Relaxed structures: Sc6MnBi2

The amount of Si in Sc6MnBi2 was varied, by putting it in place of one Bi atom in cells of 27 and 18 atoms. In each cell the atoms and the lattice relaxed.

Sc6MnBi2 (P-62m), relaxed in PBEsol:
{"group": "P-62m", "cell": {"a": 7.644, "c": 3.935}, "sites": [["Bi", "2d", "1/3", "2/3", 0.5], ["Mn", "1a", 0, 0, 0], ["Sc", "3f", 0, 0.6163, 0], ["Sc", "3g", 0, 0.2274, 0.5]]}

Sc6MnBi2 (P-62m), relaxed in HSE06:
{"group": "P-62m", "cell": {"a": 7.705, "c": 3.98}, "sites": [["Bi", "2d", "1/3", "2/3", 0.5], ["Mn", "1a", 0, 0, 0], ["Sc", "3f", 0, 0.615, 0], ["Sc", "3g", 0, 0.2254, 0.5]]}

Sc6MnBi2 (P-62m), relaxed in HSE12s:
{"group": "P-62m", "cell": {"a": 7.75, "c": 3.941}, "sites": [["Bi", "2d", "1/3", "2/3", 0.5], ["Mn", "1a", 0, 0, 0], ["Sc", "3f", 0, 0.6099, 0], ["Sc", "3g", 0, 0.2266, 0.5]]}

Si substituting for Bi in Sc6MnBi2 (P-62m), 16.7% Si, relaxed in r2SCAN:
{"group": "R3", "cell": {"a": 13.218, "c": 11.948}, "sites": [["Bi", "3a", 0, 0, 0.503], ["Bi", "3a", 0, 0, 0.8311], ["Bi", "9b", 0.0009, 0.6652, 0.1668], ["Mn", "9b", 0, 0.3296, 0.3334], ["Sc", "9b", 0.0737, 0.4847, 0.4996], ["Sc", "9b", 0.0746, 0.2576, 0.5035], ["Sc", "9b", 0.0754, 0.25, 0.1639], ["Sc", "9b", 0.1935, 0.1234, 0.3261], ["Sc", "9b", 0.1947, 0.1232, 0.0056], ["Sc", "9b", 0.2041, 0.7451, 0.3347], ["Si", "3a", 0, 0, 0.1652]]}

Si substituting for Bi in Sc6MnBi2 (P-62m), 16.7% Si, relaxed in PBEsol:
{"group": "R3", "cell": {"a": 13.11, "c": 11.764}, "sites": [["Bi", "3a", 0, 0, 0.5033], ["Bi", "3a", 0, 0, 0.8307], ["Bi", "9b", 0.0009, 0.665, 0.1668], ["Mn", "9b", 0.0042, 0.3367, 0.0001], ["Sc", "9b", 0.0738, 0.4849, 0.4993], ["Sc", "9b", 0.0743, 0.2576, 0.5036], ["Sc", "9b", 0.0755, 0.2494, 0.1641], ["Sc", "9b", 0.1938, 0.1237, 0.3266], ["Sc", "9b", 0.1949, 0.1233, 0.0053], ["Sc", "9b", 0.2044, 0.7457, 0.3345], ["Si", "3a", 0, 0, 0.1653]]}

Si substituting for Bi in Sc6MnBi2 (P-62m), 16.7% Si, relaxed in HSE06:
{"group": "R3", "cell": {"a": 13.229, "c": 11.878}, "sites": [["Bi", "3a", 0, 0, 0.1644], ["Bi", "3a", 0, 0, 0.8374], ["Bi", "9b", 0.0011, 0.6655, 0.5002], ["Mn", "9b", 0.0023, 0.3295, 0.6667], ["Sc", "9b", 0.0728, 0.4833, 0.8331], ["Sc", "9b", 0.0747, 0.2577, 0.8377], ["Sc", "9b", 0.0749, 0.251, 0.4963], ["Sc", "9b", 0.1919, 0.1229, 0.6583], ["Sc", "9b", 0.1944, 0.1236, 0.3391], ["Sc", "9b", 0.2035, 0.7454, 0.6688], ["Si", "3a", 0, 0, 0.4974]]}

Si substituting for Bi in Sc6MnBi2 (P-62m), 16.7% Si, relaxed in HSE12s:
{"group": "R3", "cell": {"a": 13.33, "c": 11.798}, "sites": [["Bi", "3a", 0, 0, 0.1638], ["Bi", "3a", 0, 0, 0.8397], ["Bi", "9b", 0, 0.6683, 0.8338], ["Mn", "9b", 0.0053, 0.3449, 0.3338], ["Sc", "9b", 0.0721, 0.4825, 0.8328], ["Sc", "9b", 0.0747, 0.2492, 0.493], ["Sc", "9b", 0.0766, 0.4872, 0.5082], ["Sc", "9b", 0.1868, 0.1222, 0.6562], ["Sc", "9b", 0.1923, 0.1255, 0.3388], ["Sc", "9b", 0.2016, 0.7454, 0.6707], ["Si", "3a", 0, 0, 0.4946]]}

Si substituting for Bi in Sc6MnBi2 (P-62m), 25% Si, spin-polarized, relaxed in r2SCAN:
{"group": "P-6", "cell": {"a": 7.596, "c": 8.266}, "sites": [["Bi", "1c", "1/3", "2/3", 0], ["Bi", "1d", "1/3", "2/3", 0.5], ["Bi", "1f", "2/3", "1/3", 0.5], ["Mn", "2g", 0, 0, 0.2469], ["Sc", "3j", 0.2485, 0.0138, 0], ["Sc", "3k", 0.0032, 0.235, 0.5], ["Sc", "6l", 0.4089, 0.3952, 0.2407], ["Si", "1e", "2/3", "1/3", 0]]}

Si substituting for Bi in Sc6MnBi2 (P-62m), 25% Si, spin-polarized, relaxed in PBEsol:
{"group": "P-6", "cell": {"a": 7.527, "c": 7.842}, "sites": [["Bi", "1c", "1/3", "2/3", 0], ["Bi", "1d", "1/3", "2/3", 0.5], ["Bi", "1f", "2/3", "1/3", 0.5], ["Mn", "2g", 0, 0, 0.2479], ["Sc", "3j", 0.2405, 0.0098, 0], ["Sc", "3k", 0.0043, 0.2306, 0.5], ["Sc", "6l", 0.3989, 0.3856, 0.2404], ["Si", "1e", "2/3", "1/3", 0]]}

Si substituting for Bi in Sc6MnBi2 (P-62m), 25% Si, spin-polarized, relaxed in HSE06:
{"group": "P-6", "cell": {"a": 7.578, "c": 8.435}, "sites": [["Bi", "1c", "1/3", "2/3", 0], ["Bi", "1d", "1/3", "2/3", 0.5], ["Bi", "1f", "2/3", "1/3", 0.5], ["Mn", "2g", 0, 0, 0.2464], ["Sc", "3j", 0.2504, 0.0148, 0], ["Sc", "3k", 0.0028, 0.2356, 0.5], ["Sc", "6l", 0.4105, 0.3963, 0.2408], ["Si", "1e", "2/3", "1/3", 0]]}

Si substituting for Bi in Sc6MnBi2 (P-62m), 25% Si, spin-polarized, relaxed in HSE12s:
{"group": "P-6", "cell": {"a": 7.596, "c": 8.506}, "sites": [["Bi", "1c", "1/3", "2/3", 0], ["Bi", "1d", "1/3", "2/3", 0.5], ["Bi", "1f", "2/3", "1/3", 0.5], ["Mn", "2g", 0, 0, 0.2462], ["Sc", "3j", 0.254, 0.0161, 0], ["Sc", "3k", 0.0027, 0.2376, 0.5], ["Sc", "6l", 0.4129, 0.3985, 0.2408], ["Si", "1e", "2/3", "1/3", 0]]}
